Relaxed structures from a DFT study of acetylacetone (enol) adsorbed on bare Co(0001)

They can include metastable forms and reference structures, such as a clean host or a free molecule. Learned potentials proposed many of the starting structures, and made any amorphous part.

A slab (C5Co64H8O2, net moment 114.9 μB), relaxed in r2SCAN+rVV10 with the first 32 atoms held:
79
Lattice="9.8533 0 0 -4.9267 8.5332 0 0 0 27" pbc="T T F"
Co 0 1.422 5
Co 2.463 1.422 5
Co 4.927 1.422 5
Co 7.39 1.422 5
Co -1.232 3.555 5
Co 1.232 3.555 5
Co 3.695 3.555 5
Co 6.158 3.555 5
Co -2.463 5.689 5
Co 0 5.689 5
Co 2.463 5.689 5
Co 4.927 5.689 5
Co -3.695 7.822 5
Co -1.232 7.822 5
Co 1.232 7.822 5
Co 3.695 7.822 5
Co 1.232 0.711 7.001
Co 3.695 0.711 7.001
Co 6.158 0.711 7.001
Co 8.622 0.711 7.001
Co 0 2.844 7.001
Co 2.463 2.844 7.001
Co 4.927 2.844 7.001
Co 7.39 2.844 7.001
Co -1.232 4.978 7.001
Co 1.232 4.978 7.001
Co 3.695 4.978 7.001
Co 6.158 4.978 7.001
Co -2.463 7.111 7.001
Co 0 7.111 7.001
Co 2.463 7.111 7.001
Co 4.927 7.111 7.001
Co 4.885 1.447 9.043
Co 7.352 1.445 9.048
Co 1.19 7.849 9.041
Co 3.664 7.842 9.048
Co -0.032 1.443 9.056
Co 2.42 1.45 9.051
Co -1.266 3.583 9.058
Co 1.19 3.579 9.052
Co 3.652 3.593 9.072
Co 6.121 3.593 9.066
Co -2.51 5.719 9.078
Co -0.044 5.71 9.059
Co 2.435 5.709 9.071
Co 4.886 5.704 9.092
Co -3.717 7.829 9.104
Co -1.286 7.839 9.08
Co 1.2 0.733 10.992
Co 3.656 0.739 10.968
Co 6.126 0.74 10.973
Co 8.59 0.735 10.97
Co 4.896 2.841 10.965
Co 7.364 2.843 10.964
Co -0.034 2.865 10.978
Co 2.43 2.869 10.971
Co -1.248 4.993 11.011
Co 1.196 4.992 10.974
Co -0.015 7.135 10.965
Co 2.394 7.152 10.96
Co 4.856 7.166 11.006
Co 3.617 4.987 11.08
Co 6.159 4.962 11.065
Co -2.457 7.156 11.149
O 4.807 5.857 12.598
C -2.674 5.884 12.918
C 5.91 5.175 13.009
H -1.813 5.289 13.245
C -2.527 7.32 13.171
H 5.427 7.633 13.392
H -0.395 7.228 13.516
H 3.82 0.309 13.713
H 4.83 3.46 13.688
O -3.592 8.037 13.684
C -1.273 7.774 13.87
H 6.573 3.422 14.04
C 5.692 4.062 13.981
H -1.387 7.603 14.948
H 5.498 4.483 14.976

A slab (C5Co64H8O2, net moment 115 μB), relaxed in r2SCAN+rVV10 with the first 32 atoms held:
79
Lattice="9.8533 0 0 -4.9267 8.5332 0 0 0 27" pbc="T T F"
Co 0 1.422 5
Co 2.463 1.422 5
Co 4.927 1.422 5
Co 7.39 1.422 5
Co -1.232 3.555 5
Co 1.232 3.555 5
Co 3.695 3.555 5
Co 6.158 3.555 5
Co -2.463 5.689 5
Co 0 5.689 5
Co 2.463 5.689 5
Co 4.927 5.689 5
Co -3.695 7.822 5
Co -1.232 7.822 5
Co 1.232 7.822 5
Co 3.695 7.822 5
Co 1.232 0.711 7.001
Co 3.695 0.711 7.001
Co 6.158 0.711 7.001
Co 8.622 0.711 7.001
Co 0 2.844 7.001
Co 2.463 2.844 7.001
Co 4.927 2.844 7.001
Co 7.39 2.844 7.001
Co -1.232 4.978 7.001
Co 1.232 4.978 7.001
Co 3.695 4.978 7.001
Co 6.158 4.978 7.001
Co -2.463 7.111 7.001
Co 0 7.111 7.001
Co 2.463 7.111 7.001
Co 4.927 7.111 7.001
Co 4.885 1.451 9.035
Co 7.348 1.451 9.039
Co -1.262 3.571 9.05
Co 6.126 3.593 9.041
Co -2.507 5.719 9.047
Co -0.025 5.707 9.048
Co -1.277 7.838 9.04
Co 1.191 7.848 9.042
Co 3.652 7.853 9.042
Co 2.414 1.43 9.07
Co -0.028 1.463 9.11
Co 1.188 3.586 9.094
Co 3.655 3.6 9.061
Co 2.423 5.699 9.114
Co 4.869 5.716 9.075
Co -3.743 7.866 9.079
Co 2.475 2.8 10.941
Co 4.935 2.849 10.941
Co -1.285 5.012 10.947
Co -0.034 7.134 10.948
Co 3.725 0.683 10.956
Co 6.146 0.73 10.961
Co 8.593 0.738 10.973
Co 7.361 2.86 10.962
Co 6.11 5.005 10.978
Co -2.516 7.132 10.98
Co 2.436 7.145 10.972
Co 4.897 7.142 10.982
Co -0.069 2.918 11.14
Co 1.157 5.024 11.122
Co 3.64 4.953 11.126
Co 1.21 0.766 11.158
O 1.87 2.03 12.738
C 0.665 2.59 13.029
C 0.557 4.041 12.982
C 1.668 4.995 13.038
H 2.953 3.529 13.223
O 2.987 4.507 13.234
H -0.361 4.432 13.413
H 0.507 6.682 13.704
H 2.255 6.968 13.657
H -0.203 0.779 13.782
C 1.482 6.227 13.883
C -0.172 1.841 14.03
H -1.19 2.228 14.059
H 1.57 5.96 14.943
H 0.278 1.95 15.025

A slab (C5Co64H8O2, net moment 115.6 μB), relaxed in r2SCAN+rVV10 with the first 32 atoms held:
79
Lattice="9.8533 0 0 -4.9267 8.5332 0 0 0 27" pbc="T T F"
Co 0 1.422 5
Co 2.463 1.422 5
Co 4.927 1.422 5
Co 7.39 1.422 5
Co -1.232 3.555 5
Co 1.232 3.555 5
Co 3.695 3.555 5
Co 6.158 3.555 5
Co -2.463 5.689 5
Co 0 5.689 5
Co 2.463 5.689 5
Co 4.927 5.689 5
Co -3.695 7.822 5
Co -1.232 7.822 5
Co 1.232 7.822 5
Co 3.695 7.822 5
Co 1.232 0.711 7.001
Co 3.695 0.711 7.001
Co 6.158 0.711 7.001
Co 8.622 0.711 7.001
Co 0 2.844 7.001
Co 2.463 2.844 7.001
Co 4.927 2.844 7.001
Co 7.39 2.844 7.001
Co -1.232 4.978 7.001
Co 1.232 4.978 7.001
Co 3.695 4.978 7.001
Co 6.158 4.978 7.001
Co -2.463 7.111 7.001
Co 0 7.111 7.001
Co 2.463 7.111 7.001
Co 4.927 7.111 7.001
Co -0.047 1.44 9.045
Co 1.197 3.579 9.04
Co -2.496 5.709 9.04
Co -0.03 5.708 9.038
Co 4.887 5.709 9.042
Co -3.736 7.839 9.042
Co 2.434 1.44 9.052
Co 4.901 1.442 9.13
Co 7.328 1.451 9.149
Co -1.285 3.565 9.067
Co 3.675 3.567 9.06
Co 6.125 3.558 9.101
Co 2.422 5.713 9.051
Co -1.27 7.846 9.052
Co 3.652 7.845 9.052
Co 1.196 7.872 9.083
Co 1.203 0.724 10.949
Co -0.004 2.862 10.949
Co 3.649 0.694 11.013
Co 8.616 0.7 10.984
Co 2.414 2.865 10.954
Co -1.252 5.011 10.962
Co 1.204 4.996 10.981
Co 3.66 5.005 10.964
Co 6.125 5.023 10.953
Co -2.504 7.123 10.958
Co -0.031 7.098 10.952
Co 2.438 7.111 10.973
Co 4.899 7.125 10.967
Co 4.868 2.891 11.067
Co 7.413 2.908 11.109
Co 6.11 0.667 11.224
C 5.127 1.23 13.057
O 4.927 2.627 13.155
O 7.426 2.924 13.188
H 3.022 0.703 13.263
C 6.468 0.758 13.291
H 5.85 3.015 13.28
C 7.571 1.649 13.39
H -0.156 1.775 13.645
C 3.996 0.497 13.729
H -0.765 7.954 13.72
H 1.669 8.284 13.672
H 9.045 0.123 13.83
C 8.855 1.183 14.006
H 3.932 0.854 14.764
H 8.768 1.346 15.087

A slab (C5Co64H8O2, net moment 102.8 μB), relaxed in rev-vdW-DF2 with the first 32 atoms held:
79
Lattice="9.8918 0 0 -4.9459 8.5665 0 0 0 27.1053" pbc="T T F"
Co 0 1.428 5.019
Co 2.473 1.428 5.019
Co 4.946 1.428 5.019
Co 7.419 1.428 5.019
Co -1.237 3.569 5.019
Co 1.237 3.569 5.019
Co 3.709 3.569 5.019
Co 6.182 3.569 5.019
Co -2.473 5.711 5.019
Co 0 5.711 5.019
Co 2.473 5.711 5.019
Co 4.946 5.711 5.019
Co -3.709 7.853 5.019
Co -1.237 7.853 5.019
Co 1.237 7.853 5.019
Co 3.709 7.853 5.019
Co 1.237 0.714 7.028
Co 3.709 0.714 7.028
Co 6.182 0.714 7.028
Co 8.656 0.714 7.028
Co 0 2.855 7.028
Co 2.473 2.855 7.028
Co 4.946 2.855 7.028
Co 7.419 2.855 7.028
Co -1.237 4.997 7.028
Co 1.237 4.997 7.028
Co 3.709 4.997 7.028
Co 6.182 4.997 7.028
Co -2.473 7.139 7.028
Co 0 7.139 7.028
Co 2.473 7.139 7.028
Co 4.946 7.139 7.028
Co -2.472 5.717 9.043
Co 1.235 7.856 9.049
Co 3.713 7.853 9.041
Co 0.02 1.417 9.08
Co 2.465 1.421 9.079
Co 4.945 1.43 9.056
Co 7.421 1.429 9.051
Co -1.228 3.563 9.059
Co 1.243 3.567 9.064
Co 3.711 3.578 9.08
Co 6.186 3.579 9.068
Co 0.013 5.709 9.053
Co 2.493 5.704 9.08
Co 4.963 5.69 9.09
Co -3.693 7.842 9.104
Co -1.249 7.846 9.074
Co 3.72 0.727 10.985
Co 6.177 0.73 10.998
Co 8.631 0.729 10.982
Co 7.433 2.844 10.995
Co 0.01 2.856 11.007
Co 2.481 2.866 11.006
Co 4.957 2.854 10.992
Co -1.206 4.983 10.985
Co 1.24 4.991 11.002
Co 0.017 7.137 10.984
Co 4.876 7.144 10.972
Co 2.422 7.17 10.979
Co 1.222 0.697 11.096
Co 3.695 5.02 11.111
Co 6.253 4.968 11.094
Co -2.424 7.136 11.115
O 4.585 6.134 12.712
C 5.704 5.383 12.984
C -2.893 6.061 12.961
C -2.661 7.502 13.057
H 5.303 7.856 13.229
O -3.752 8.383 13.286
H -2.071 5.462 13.375
H 3.705 0.46 13.631
H 4.618 3.657 13.688
H -0.589 7.365 13.674
C -1.481 7.978 13.869
H 6.374 3.611 14.028
C 5.492 4.263 13.973
H -1.732 7.924 14.945
H 5.302 4.692 14.974

A slab (C5Co64H8O2, net moment 105.5 μB), relaxed in vdW-DF2 with the first 32 atoms held:
79
Lattice="10.2031 0 0 -5.1016 8.8362 0 0 0 27.9585" pbc="T T F"
Co 0 1.472 5.178
Co 2.55 1.472 5.178
Co 5.102 1.472 5.178
Co 7.652 1.472 5.178
Co -1.276 3.681 5.178
Co 1.276 3.681 5.178
Co 3.826 3.681 5.178
Co 6.377 3.681 5.178
Co -2.55 5.891 5.178
Co 0 5.891 5.178
Co 2.55 5.891 5.178
Co 5.102 5.891 5.178
Co -3.826 8.1 5.178
Co -1.276 8.1 5.178
Co 1.276 8.1 5.178
Co 3.826 8.1 5.178
Co 1.276 0.736 7.249
Co 3.826 0.736 7.249
Co 6.377 0.736 7.249
Co 8.928 0.736 7.249
Co 0 2.945 7.249
Co 2.55 2.945 7.249
Co 5.102 2.945 7.249
Co 7.652 2.945 7.249
Co -1.276 5.155 7.249
Co 1.276 5.155 7.249
Co 3.826 5.155 7.249
Co 6.377 5.155 7.249
Co -2.55 7.363 7.249
Co 0 7.363 7.249
Co 2.55 7.363 7.249
Co 5.102 7.363 7.249
Co 0.012 1.465 9.347
Co 2.563 1.467 9.344
Co 5.11 1.462 9.34
Co 7.663 1.461 9.346
Co -1.261 3.671 9.343
Co 0.019 5.887 9.344
Co 1.282 8.096 9.346
Co 1.286 3.675 9.351
Co 3.836 3.694 9.371
Co 6.388 3.693 9.359
Co -2.555 5.882 9.376
Co 2.576 5.88 9.374
Co 5.12 5.874 9.398
Co -3.816 8.082 9.378
Co -1.274 8.089 9.358
Co 3.841 8.088 9.354
Co 1.281 0.748 11.338
Co 3.831 0.74 11.341
Co 8.93 0.742 11.343
Co 2.558 2.939 11.348
Co 5.113 2.905 11.324
Co 7.673 2.933 11.334
Co -1.238 5.131 11.325
Co 0.013 7.355 11.346
Co 2.505 7.39 11.338
Co 6.383 0.741 11.35
Co 0.013 2.937 11.355
Co 1.282 5.145 11.354
Co -2.506 7.364 11.395
Co 5.082 7.417 11.382
Co 3.784 5.131 11.452
Co 6.459 5.102 11.487
O 4.974 6.069 13.026
C 6.127 5.472 13.527
H 5.171 3.555 13.933
C -3.015 6.384 13.998
H 5.133 7.767 14.095
H -2.048 5.929 14.169
C 5.89 4.236 14.391
H 3.107 0.613 14.513
C -3.177 7.665 14.464
O -4.376 8.324 14.507
H 6.825 3.699 14.564
H -1.111 7.98 14.972
C -2.067 8.495 15.044
H 5.491 4.556 15.364
H -2.28 8.72 16.093
